Relaxed structures: amorphous SiO2/HfO2 with an oxide layer of 50% Al and 50% Ce

Each slab has the added oxide between SiO2 below and HfO2 above. Learned potentials melted, quenched and relaxed it. DFT then relaxed only its middle, for up to 12 steps.

A slab (Al4Ce4Hf24O110Si24), relaxed in r2SCAN:
166
Lattice="10.5 0 0 0 10.5 0 0 0 29" pbc="T T F"
O 7.251 0.693 5.3
O 0.292 7.362 5.331
O 4.544 0.043 5.384
O 9.718 9.804 5.416
O 3.735 7.748 5.525
O 1.915 9.595 5.455
O 0.119 4.393 5.748
O 5.562 2.706 5.774
Si 5.759 1.071 5.937
Si 0.486 8.895 5.9
Si 3.477 9.357 5.906
Si 8.717 0.44 6.032
O 9.642 1.796 6.03
O 4.323 5.068 6.03
Si 0.344 5.976 6.227
Si 3.5 6.407 6.487
Si 5.507 4.121 6.646
Si 10.071 3.192 6.743
O 1.92 6.02 6.705
O 6.832 5.11 6.777
O 9.479 6.137 7.157
O 5.866 0.78 7.533
O 8.721 3.647 7.507
O 0.529 8.757 7.534
O 3.595 9.379 7.534
O 8.28 10.356 7.503
Si 8.234 5.179 7.644
O 4.152 6.838 7.914
O 6.113 8.684 7.92
O 0.654 3.058 7.959
O 5.189 3.599 8.154
Si 6.819 10.139 8.186
Si 4.563 8.34 8.338
O 0.574 0.648 8.53
Si 0.458 9.596 8.906
O 7.375 5.234 9.087
Si 0.701 2.108 9.26
Si 5.87 4.522 9.4
O 9.669 9.016 9.718
O 1.752 9.181 9.828
O 7.007 10.296 9.772
O 4.79 5.6 9.953
O 4.557 8.269 9.955
O 2.007 2.49 10.156
O 9.907 2.211 10.253
O 6.015 3.486 10.612
Si 4.321 6.878 10.812
O 2.693 7.049 11.18
Si 2.008 8.559 11.309
Si 9.445 8.652 11.285
Si 7.17 10.464 11.36
O 7.113 1.486 11.732
Si 9.742 3.03 11.673
Si 1.989 3.097 11.707
O 8.358 3.844 11.676
O 8.497 7.437 11.691
Si 6.941 3.064 11.837
O 0.572 3.941 11.795
O 8.654 9.962 11.916
O 0.46 8.719 11.962
O 6.052 9.583 12.128
O 5.105 6.809 12.216
O 3.214 3.92 12.323
O 2.947 9.437 12.261
O 1.833 1.774 12.686
O 9.66 1.992 12.921
Al 4.495 9.743 13.016
O 6.319 3.272 13.293
Ce 6.986 7.586 13.325
Ce 0.281 0.418 13.622
O 1.27 6.805 13.661
O 4.499 0.695 13.949
O 7.099 5.678 13.995
Ce 3.273 5.98 13.969
O 4.846 8.444 14.195
Ce 3.483 2.458 14.379
Si 6.382 4.317 14.54
O 9.432 8.159 14.511
O 2.04 4.231 14.812
O 4.796 4.519 14.787
Si 0.394 7.435 14.83
O 1.828 0.736 15.103
O 6.969 10.046 15.184
O 1.215 8.783 15.337
O 9.772 0.397 15.576
O 7.205 3.748 15.775
O 3.303 6.723 15.887
O 0.151 6.255 15.95
O 6.943 7.72 16.037
Hf 5.366 9.142 16.001
Hf 8.523 9.247 16.036
Al 0.928 4.588 16.073
Si 1.953 9.985 16.144
O 10.156 3.367 16.372
O 3.481 2.299 16.487
O 3.473 9.821 16.597
Al 8.502 3.836 16.905
Hf 10.139 1.433 17.514
O 1.165 10.351 17.534
O 1.677 5.082 17.63
O 8.569 5.433 17.631
O 5.657 0.073 17.713
O 5.2 5.429 17.71
O 5.093 7.947 17.7
O 8.943 7.989 17.674
O 8.445 10.489 17.748
Hf 3.399 6.686 17.927
O 1.591 7.704 17.903
O 8.369 2.405 17.956
Hf 6.903 6.623 17.997
Hf 4.042 1.478 18.121
Hf 10.399 6.569 18.196
Al 7.079 1.188 18.341
O 5.809 2.465 18.527
O 0.877 2.444 18.607
O 3.478 2.951 19.336
Hf 5.175 4.244 19.337
Hf 1.601 9.213 19.333
Hf 1.706 4.007 19.384
O 6.963 8.144 19.387
Hf 5.18 9.218 19.369
Hf 8.765 9.26 19.413
O 3.434 8.143 19.506
O 3.468 0.145 19.616
O 10.361 0.119 19.708
O 3.416 5.44 19.69
O 6.741 5.475 19.745
O 10.415 8.047 19.695
O 6.999 0.218 19.845
O 0.15 5.36 19.752
O 1.686 4.24 21.448
O 5.186 4.238 21.446
O 8.683 4.241 21.449
O 1.687 9.491 21.445
O 5.184 9.487 21.447
O 8.683 9.49 21.444
O 1.686 1.517 21.641
O 5.185 1.514 21.641
O 8.684 1.517 21.64
O 1.684 6.766 21.639
O 5.185 6.763 21.641
O 8.684 6.765 21.64
Hf 3.434 0.4 21.932
Hf 6.934 0.4 21.931
Hf 10.435 0.403 21.928
Hf 3.434 5.649 21.929
Hf 6.934 5.649 21.932
Hf 10.434 5.651 21.932
Hf 1.686 2.986 23.032
Hf 5.186 2.985 23.03
Hf 8.685 2.985 23.031
Hf 1.686 8.236 23.028
Hf 5.185 8.233 23.03
Hf 8.685 8.236 23.028
O 3.436 4.277 23.403
O 6.932 4.276 23.404
O 10.435 4.279 23.404
O 3.434 9.526 23.404
O 6.935 9.527 23.403
O 10.434 9.529 23.397
O 3.435 1.836 23.458
O 6.936 1.836 23.457
O 10.435 1.838 23.456
O 3.434 7.085 23.454
O 6.935 7.086 23.457
O 10.435 7.089 23.456

A slab (Al4Ce4Hf24O110Si24), relaxed in r2SCAN:
166
Lattice="10.5 0 0 0 10.5 0 0 0 29" pbc="T T F"
O 6.674 5.241 5.307
O 9.338 4.465 5.448
O 8.583 6.984 5.537
O 5.724 2.921 5.551
O 5.652 0.36 5.681
O 0.932 2.723 5.824
O 3.814 4.537 5.762
O 0.122 8.522 5.779
O 7.84 9.416 5.775
Si 8.158 5.497 5.937
O 5.369 8.294 5.927
O 1.144 0.239 6.022
Si 5.435 4.437 6.006
O 3.397 1.702 6.114
O 3.029 6.829 6.143
Si 9.041 8.372 6.193
Si 5.002 1.686 6.297
Si 6.322 9.556 6.341
Si 0.051 3.935 6.402
Si 1.845 1.586 6.524
O 1.177 5.092 6.624
Si 1.333 9.261 6.625
Si 2.759 5.348 6.725
O 2.973 9.179 6.668
Si 4.019 7.942 6.759
O 5.596 4.886 7.568
O 8.157 5.403 7.564
O 5.412 1.902 7.842
O 9.838 3.473 7.796
O 8.956 8.503 7.815
O 6.14 9.698 7.959
O 1.737 1.59 8.144
O 4.577 7.365 8.195
O 0.969 8.95 8.182
O 3.217 5.222 8.307
Si 8.679 4.283 8.615
Si 4.744 5.787 8.621
Si 9.995 9.21 8.827
O 9.903 0.354 8.877
Si 6.258 2.295 9.144
O 7.448 3.324 9.073
Si 0.677 1.244 9.322
Si 6.357 9.928 9.516
O 6.897 0.938 9.743
O 5.158 2.94 10.085
O 9.015 4.901 10.074
O 5.158 5.735 10.142
O 7.441 8.938 10.233
O 0.394 2.561 10.286
O 10.152 8.672 10.352
O 4.952 9.883 10.38
O 1.56 0.543 10.613
O 2.844 2.951 11.175
Si 1.549 2.061 11.35
Si 4.416 2.884 11.498
Si 8.482 4.727 11.64
Si 5.466 5.618 11.736
Si 7.956 9.332 11.751
O 9.086 0.011 11.874
O 7.065 5.595 11.865
Si 5.118 10.392 11.903
O 2.228 8.103 12.141
O 4.756 1.441 12.169
O 8.249 3.222 12.213
O 4.88 4.2 12.309
Ce 0.442 9.251 12.309
O 6.667 10.156 12.35
O 4.688 6.864 12.448
O 9.542 5.53 12.525
O 8.472 8.152 12.724
O 1.297 1.807 12.902
O 4.281 9.472 12.912
Si 3.594 7.957 12.981
Al 9.163 6.767 13.639
Ce 8.418 1.522 13.71
O 2.594 3.755 14.136
O 0.209 7.56 14.054
Si 1.426 2.7 14.25
O 10.184 0.126 14.29
O 10.433 3.221 14.44
O 3.274 7.867 14.552
O 6.971 0.577 14.671
O 8.55 5.884 15.097
O 4.518 2.184 15.195
O 5.279 5.537 15.314
Ce 5.095 0.082 15.43
O 1.653 1.695 15.498
Hf 1.546 7.469 15.524
Hf 4.009 4.041 15.574
Al 0.59 0.302 15.749
O 8.06 2.681 15.698
Hf 9.347 4.183 15.855
O 2.289 5.673 15.954
O 1.438 9.375 16.264
O 5.86 8.993 16.586
Ce 6.642 6.093 16.735
O 5.559 3.841 17.206
O 0.236 6.962 17.158
O 10.487 0.961 17.254
O 0.335 3.996 17.33
O 5.409 0.988 17.368
O 2.987 3.841 17.501
O 8.196 4.317 17.546
Hf 6.979 2.293 17.649
O 7.951 7.679 17.601
O 7.842 0.348 17.733
O 2.728 7.657 17.742
O 2.715 0.458 17.812
Hf 1.621 2.222 17.896
Hf 1.739 5.689 17.913
Al 7.053 9.224 18.044
Al 1.895 9.316 18.087
O 5.418 6.049 18.599
O 0.277 9.259 18.865
Hf 9.483 0.487 18.998
Hf 4.486 4.013 19.009
Hf 9.533 7.453 18.951
Hf 4.366 0.617 19.091
Hf 9.543 4.12 19.132
Hf 4.3 7.66 19.114
O 5.562 9.288 19.127
O 8.271 2.347 19.35
O 0.289 2.282 19.359
O 5.637 2.385 19.357
O 0.328 5.734 19.358
O 3.077 2.343 19.498
O 3.095 5.718 19.501
O 8.274 9.234 19.538
O 8.347 5.827 19.601
O 3.015 9.318 19.572
O 4.21 0.537 21.18
O 9.461 0.545 21.184
O 4.204 4.04 21.175
O 9.455 4.054 21.181
O 4.211 7.535 21.182
O 9.463 7.559 21.191
O 1.68 0.543 21.376
O 6.93 0.544 21.38
O 1.674 4.043 21.367
O 6.927 4.05 21.374
O 1.681 7.546 21.379
O 6.933 7.548 21.386
Hf 2.791 2.294 21.656
Hf 8.04 2.299 21.661
Hf 2.794 5.792 21.658
Hf 8.045 5.798 21.67
Hf 2.796 9.294 21.663
Hf 8.049 9.299 21.675
Hf 0.207 0.547 22.769
Hf 5.456 0.542 22.767
Hf 0.206 4.047 22.764
Hf 5.452 4.043 22.763
Hf 0.212 7.548 22.774
Hf 5.458 7.541 22.771
O 4.155 2.293 23.133
O 9.406 2.306 23.135
O 4.159 5.786 23.136
O 9.414 5.802 23.144
O 4.161 9.29 23.14
O 1.35 2.298 23.186
O 6.597 2.295 23.186
O 1.356 5.793 23.185
O 6.602 5.791 23.195
O 1.356 9.299 23.191
O 6.602 9.295 23.197
O 9.412 9.306 23.155

A slab (Al4Ce4Hf24O110Si24), relaxed in r2SCAN:
166
Lattice="10.5 0 0 0 10.5 0 0 0 29" pbc="T T F"
O 9.456 5.36 5.241
O 4.896 7.964 5.236
O 6.75 5.894 5.262
O 4.37 0.25 5.537
O 0.571 7.324 5.537
O 1.628 4.806 5.623
O 2.514 9.02 5.638
O 4.18 5.397 5.694
Si 5.356 6.507 5.855
O 6.089 2.103 6.003
O 3.513 2.834 5.982
Si 0.357 5.767 5.976
Si 4.083 9.208 5.961
O 0.042 10.028 5.991
Si 8.049 5.33 6.067
Si 1.043 8.726 6.197
Si 3.06 4.377 6.295
Si 4.574 1.642 6.355
O 7.927 3.803 6.576
O 8.487 1.21 6.772
Si 7.349 2.369 6.984
Si 9.803 0.37 7.195
O 8.207 6.273 7.388
O 5.62 6.753 7.438
O 4.476 9.098 7.542
O 0.142 5.611 7.597
O 1.114 8.47 7.789
O 0.369 1.413 7.899
O 2.906 4.525 7.919
O 4.504 1.344 7.959
O 9.441 9.755 8.323
Si 4.758 7.742 8.375
O 6.78 2.412 8.52
Si 9.351 6.058 8.502
O 3.315 7.041 8.542
Si 0.017 8.71 8.947
Si 3.031 5.58 9.137
Si 5.491 1.67 9.191
O 9.755 7.385 9.402
Si 0.818 0.923 9.484
O 8.978 4.975 9.613
O 6.054 0.298 9.748
O 0.908 9.701 9.85
O 5.356 7.991 9.867
O 4.33 5.103 9.981
O 1.776 5.685 10.168
O 4.714 2.534 10.341
O 2.139 1.111 10.383
O 10.014 1.219 10.414
Si 4.35 3.93 11.102
Si 9.155 4.579 11.175
Al 6.787 10.311 11.18
O 8.283 3.202 11.274
O 3.176 8.7 11.255
O 8.43 9.745 11.253
Si 4.705 8.205 11.38
Al 2.11 10.078 11.443
O 0.186 4.148 11.519
Si 9.678 0.179 11.615
Si 1.557 5.022 11.658
O 2.872 4.051 11.845
O 5.528 9.48 12.067
O 5.543 4.189 12.15
O 8.643 5.771 12.185
O 0.413 9.799 12.207
O 6.746 1.226 12.306
O 5.114 6.971 12.345
Si 7.939 2.289 12.543
O 1.195 6.142 12.816
O 9.245 1.222 12.867
O 2.733 0.066 13.173
Ce 6.561 5.59 13.302
Ce 10.128 7.69 13.433
O 7.702 3.295 13.73
Ce 4.928 0.561 13.76
O 4.309 2.523 14.001
O 9.001 9.185 14.11
O 1.589 8.436 14.288
Si 1.956 10.004 14.546
Al 9.454 0.336 14.574
O 2.562 4.565 14.805
O 0.657 0.35 14.956
Si 3.92 3.712 15.059
O 5.141 4.81 15.094
O 5.507 9.577 15.076
O 7.753 5.255 15.163
O 8.317 1.313 15.381
Ce 1.94 6.419 15.596
Hf 8.33 3.272 15.693
O 3.166 10.066 15.697
O 10.355 7.236 15.802
O 3.696 7.519 15.831
O 6.499 7.253 16.097
Si 4.402 8.945 16.106
Al 6.327 5.45 16.314
O 3.707 2.925 16.438
O 10.026 3.328 16.667
O 6.841 3.624 16.951
O 4.971 8.955 17.631
O 1.241 6.379 17.828
Hf 9.959 7.538 17.829
O 8.384 8.924 17.813
O 5.53 5.863 17.869
O 1.47 1.012 18.034
O 8.397 6.285 17.969
Hf 6.682 7.723 17.989
O 4.988 1.015 18.061
O 8.429 1.476 18.25
Hf 3.217 2.172 18.173
Hf 10.417 2.39 18.363
Hf 6.466 2.372 18.554
O 1.783 3.541 18.661
O 4.611 3.361 19.038
O 10.477 9.092 19.097
Hf 8.437 10.308 19.441
O 9.982 3.963 19.521
Hf 1.347 5.287 19.526
Hf 5.065 5.168 19.64
O 3.127 9.107 19.581
O 6.65 9.165 19.594
Hf 4.852 10.116 19.556
O 6.925 3.917 19.737
Hf 8.425 5.222 19.687
Hf 1.526 10.233 19.655
O 3.206 5.967 20.013
O 10.165 6.488 20.006
O 10.217 1.046 20.072
O 3.215 1.14 20.067
O 6.711 1.09 20.11
O 6.707 6.491 20.075
O 1.454 5.197 21.724
O 4.961 5.198 21.726
O 8.454 5.194 21.727
O 1.454 10.447 21.724
O 4.964 10.447 21.725
O 8.454 10.445 21.728
O 1.453 2.47 21.916
O 4.956 2.472 21.918
O 8.453 2.47 21.924
O 1.456 7.721 21.916
O 4.958 7.722 21.919
O 8.456 7.721 21.922
Hf 3.205 1.358 22.207
Hf 6.704 1.354 22.213
Hf 10.203 1.355 22.21
Hf 3.206 6.608 22.208
Hf 6.707 6.605 22.212
Hf 10.204 6.606 22.209
Hf 1.455 3.942 23.306
Hf 4.956 3.941 23.308
Hf 8.454 3.941 23.311
Hf 1.457 9.191 23.306
Hf 4.959 9.191 23.308
Hf 8.457 9.19 23.311
O 3.203 2.794 23.732
O 6.702 2.791 23.738
O 10.206 2.793 23.735
O 3.204 5.234 23.677
O 6.705 5.231 23.685
O 10.204 5.233 23.682
O 3.206 8.044 23.733
O 6.707 8.04 23.737
O 10.208 8.043 23.734
O 3.207 10.484 23.676
O 6.706 10.481 23.686
O 10.206 10.483 23.683

A slab (Al4Ce4Hf24O110Si24), relaxed in r2SCAN:
166
Lattice="10.5 0 0 0 10.5 0 0 0 29" pbc="T T F"
O 3.771 7.743 5.269
O 9.585 5.311 5.372
O 9.933 0.17 5.547
O 9.465 2.635 5.495
O 1.26 6.575 5.546
O 5.697 9.625 5.549
O 1.648 9.165 5.647
O 7.476 1.032 5.91
O 9.752 8.157 5.925
O 6.062 6.858 6.04
Si 2.315 7.725 5.965
Si 10.224 6.617 6.11
Si 5.131 8.196 6.056
O 4.958 1.707 6.246
Si 9.016 1.282 6.263
Si 9.757 3.975 6.301
Si 0.182 9.459 6.263
Si 6.038 0.501 6.372
O 5.662 4.224 6.614
O 0.708 3.971 7.018
Si 4.71 3.021 7.184
O 3.136 3.356 7.212
Si 5.891 5.716 7.214
O 8.655 4.036 7.489
O 2.402 7.455 7.575
O 4.741 8.423 7.627
O 9.818 6.382 7.682
O 0.458 9.829 7.839
O 6.136 0.165 7.932
O 9.345 1.273 7.884
Si 1.774 3.389 8.083
O 4.539 5.926 8.106
O 7.151 5.95 8.203
Si 8.667 5.42 8.323
Si 3.788 7.325 8.382
O 1.317 1.88 8.514
Si 0.189 0.711 8.672
O 5.104 2.772 8.728
O 2.065 4.299 9.421
Si 6.124 10.389 9.511
O 8.728 5.37 9.937
O 3.774 7.577 9.956
O 6.097 8.855 9.963
O 7.487 0.548 10.102
O 4.802 0.612 10.111
O 10.472 0.184 10.155
Si 4.899 2.227 10.257
Ce 10.164 8.57 10.543
O 6.132 6.406 10.613
Si 5.215 7.734 10.737
O 3.54 2.776 10.919
Si 2.355 3.889 11.014
Si 7.686 6.112 11.011
O 6.21 2.507 11.193
O 8.87 2.642 11.194
O 8.463 7.539 11.211
Si 7.604 1.623 11.34
O 0.747 6.969 11.33
O 0.882 3.418 11.445
O 2.838 4.868 12.242
O 4.786 8.105 12.225
Si 10.094 2.895 12.253
O 7.512 5.153 12.278
O 0.12 9.295 12.559
O 7.886 0.778 12.67
O 2.67 0.125 13.114
O 0.015 1.607 13.07
O 5.454 10.476 13.222
O 9.648 4.139 13.275
Ce 0.593 6.508 13.355
Si 5.559 8.874 13.436
O 7.038 8.296 13.512
Si 1.465 9.663 13.467
Si 8.209 4.872 13.713
Al 3.413 4.589 13.925
Hf 9.284 0.352 14.018
O 1.958 8.172 13.973
O 8.859 6.344 14.125
Ce 4.191 0.824 14.627
O 3.979 3.068 14.622
O 7.218 4.189 14.746
O 1.847 5.021 14.727
O 4.704 5.469 14.752
O 0.714 10.158 14.839
Al 7.944 7.698 14.867
O 4.761 8.658 14.851
O 8.843 1.601 15.342
O 8.777 9.183 15.337
O 0.399 6.913 15.648
O 5.974 1.765 15.682
Hf 5.524 3.811 15.986
Si 1.541 5.859 16.104
Hf 5.037 7.026 16.065
O 6.953 7.007 16.091
O 2.822 6.907 16.245
Hf 1.655 8.913 16.256
Al 7.57 1.859 16.461
O 3.056 10.422 16.48
Al 9.007 9.685 17.01
O 7.336 3.348 17.38
O 4.822 5.297 17.409
O 0.213 9.796 17.383
O 8.007 0.556 17.55
O 1.498 5.111 17.53
O 4.572 2.824 17.706
O 1.642 2.247 17.838
O 4.516 7.89 17.866
O 1.492 7.896 18.048
O 8.245 8.572 18.116
Hf 3.324 1.256 18.222
Hf 3.005 6.544 18.393
O 9.101 5.445 18.638
O 5.279 0.234 18.86
Hf 1.387 3.591 19.189
Hf 8.14 3.832 19.23
Hf 4.967 4.027 19.34
Hf 8.143 6.998 19.291
O 2.659 10.161 19.301
Hf 0.77 9.26 19.421
O 3.094 4.928 19.54
O 6.635 5.272 19.537
Hf 4.549 9.053 19.502
Ce 7.647 10.479 19.624
O 9.682 0.009 19.723
O 9.972 2.995 19.782
O 3.033 2.473 19.924
O 6.501 2.607 19.939
O 3.021 7.706 20.019
O 9.919 7.759 20.009
O 6.432 8.193 19.972
O 1.175 3.899 21.576
O 4.681 3.898 21.569
O 8.179 3.899 21.572
O 1.18 9.149 21.586
O 4.682 9.15 21.586
O 8.183 9.153 21.587
O 1.179 1.372 21.773
O 4.68 1.37 21.772
O 8.18 1.371 21.78
O 1.181 6.624 21.773
O 4.681 6.624 21.769
O 8.18 6.626 21.774
Hf 2.93 2.488 22.056
Hf 6.429 2.486 22.058
Hf 9.929 2.489 22.061
Hf 2.931 7.741 22.067
Hf 6.43 7.742 22.066
Hf 9.931 7.742 22.068
Hf 1.179 5.152 23.16
Hf 4.68 5.151 23.154
Hf 8.178 5.151 23.158
Hf 1.18 10.406 23.168
Hf 4.679 10.405 23.169
Hf 8.18 10.403 23.172
O 2.931 3.859 23.525
O 6.428 3.857 23.527
O 9.926 3.859 23.533
O 2.93 9.111 23.54
O 6.431 9.109 23.542
O 9.933 9.111 23.543
O 2.929 1.055 23.59
O 6.426 1.052 23.593
O 9.931 1.054 23.594
O 2.931 6.299 23.587
O 6.427 6.298 23.587
O 9.929 6.299 23.588

A slab (Al4Ce4Hf24O110Si24), relaxed in r2SCAN:
166
Lattice="10.5 0 0 0 10.5 0 0 0 29" pbc="T T F"
O 0.125 0.099 5.298
O 0.422 7.996 5.356
O 2.744 9.601 5.505
O 8.546 9.056 5.602
O 8.246 1.367 5.723
Si 1.164 9.407 5.764
O 7.656 3.997 5.907
O 8.871 6.288 5.865
Si 9.131 0.048 6.005
Si 9.46 7.758 6.086
O 6.388 6.367 6.442
O 4.395 0.877 6.455
O 4.925 8.612 6.52
Si 7.702 5.45 6.641
Si 7.792 2.586 6.712
Si 3.871 9.848 6.69
O 3.899 6.18 7.163
Si 5.206 7.167 7.203
O 3.931 3.467 7.266
O 6.352 2.299 7.366
O 1.158 9.436 7.376
Si 4.771 2.083 7.498
O 9.299 10.493 7.635
O 9.624 7.905 7.721
O 8.867 2.793 7.923
Si 3.706 4.853 8.098
O 7.91 5.144 8.247
Si 10.282 9.322 8.182
O 3.472 9.816 8.278
O 2.251 5.004 8.797
O 5.641 7.363 8.768
O 4.45 1.598 9.011
Si 8.786 3.986 9.034
O 10.279 4.505 9.303
O 4.848 4.955 9.275
Si 4.254 0.074 9.449
O 5.785 10.065 9.532
O 0.005 9.415 9.758
Si 1.23 4.588 9.999
Si 5.518 6.269 9.997
O 7.947 8.895 10.307
O 8.072 3.636 10.426
Si 6.894 10.053 10.667
O 1.541 3.185 10.781
O 6.867 5.837 10.84
O 3.404 10.446 10.779
O 7.801 0.899 10.92
Si 9.468 8.88 10.874
O 1.115 5.66 11.225
O 4.595 6.891 11.18
O 9.708 7.366 11.231
Si 7.688 4.679 11.615
O 9.923 2.112 11.979
Si 8.889 0.871 12.122
Si 10.374 6.217 12.105
O 6.136 9.816 12.078
O 9.579 9.907 12.125
Si 1.013 2.54 12.178
Si 2.627 10.312 12.168
O 9.136 5.143 12.316
O 1.738 9.013 12.297
O 4.257 4.593 12.402
O 1.815 1.175 12.478
O 5.201 1.844 12.507
Si 4.416 6.173 12.656
O 7.017 3.877 12.866
Si 5.343 0.363 13.024
Al 5.255 3.434 13.21
O 3.837 10.215 13.298
O 0.94 3.48 13.494
O 0.383 6.87 13.513
O 3.239 6.879 13.458
O 8.284 1.077 13.607
O 5.812 6.3 13.551
Al 1.881 7.89 13.614
Ce 9.007 3.22 14.37
O 5.955 0.182 14.501
O 4.707 3.424 14.897
Si 6.272 6.754 15.038
O 7.758 7.385 15.011
O 1.897 8.932 15.087
O 9.236 4.941 15.324
O 9.591 9.531 15.401
Hf 7.852 0.094 15.46
O 10.432 1.897 15.501
O 5.05 7.714 15.519
O 2.489 1.285 15.642
Ce 1.853 3.325 15.691
Ce 9.833 7.034 15.714
Ce 4.256 9.591 15.708
Hf 0.838 0.071 15.817
O 1.385 5.545 15.943
O 7.674 2.041 15.978
O 6.285 5.481 16.139
Al 5.114 4.164 16.372
O 6.505 9.641 16.568
O 3.627 4.446 17.34
O 8.702 6.938 17.648
O 3.555 10.062 17.623
O 0.687 7.477 17.699
O 0.915 10.238 17.73
O 8.578 0.271 17.766
O 1.076 3.725 17.775
O 5.92 3.5 17.873
Hf 1.862 5.718 17.904
Hf 7.512 2.108 18.02
O 8.591 3.878 18.018
O 3.144 7.41 18.001
Hf 7.249 5.56 18.234
O 6.245 7.416 18.184
Al 1.882 8.804 18.459
Hf 6.985 9.313 18.47
O 6.064 0.806 18.668
Hf 10.148 3.613 19.344
Hf 4.325 3.93 19.311
Hf 4.271 0.233 19.39
Hf 10.024 0.198 19.369
O 0.45 5.548 19.442
Hf 4.597 7.3 19.401
Hf 9.83 7.253 19.382
O 5.652 5.453 19.536
O 0.521 1.859 19.59
O 3.544 2.096 19.744
O 0.509 8.918 19.744
O 8.479 2.001 19.811
O 3.112 5.465 19.774
O 8.473 8.986 19.796
O 5.529 9.113 19.801
O 8.355 5.73 19.893
O 3.051 9.068 19.873
O 4.343 0.279 21.488
O 9.596 0.281 21.5
O 4.343 3.786 21.493
O 9.595 3.783 21.501
O 4.343 7.279 21.49
O 9.596 7.277 21.5
O 1.816 0.279 21.686
O 7.068 0.28 21.69
O 1.814 3.783 21.681
O 7.069 3.781 21.691
O 1.813 7.277 21.687
O 7.067 7.281 21.693
Hf 2.933 2.032 21.968
Hf 8.186 2.03 21.981
Hf 2.934 5.53 21.973
Hf 8.185 5.532 21.984
Hf 2.931 9.028 21.97
Hf 8.184 9.031 21.982
Hf 0.351 0.279 23.081
Hf 5.594 0.279 23.075
Hf 0.351 3.779 23.082
Hf 5.597 3.781 23.078
Hf 0.349 7.278 23.085
Hf 5.593 7.28 23.079
O 4.301 2.031 23.442
O 4.3 9.032 23.443
O 1.498 2.033 23.497
O 6.742 2.03 23.502
O 9.555 2.03 23.455
O 1.498 5.525 23.505
O 4.299 5.539 23.451
O 6.741 5.529 23.506
O 9.553 5.536 23.461
O 1.499 9.027 23.503
O 6.742 9.031 23.506
O 9.556 9.032 23.454
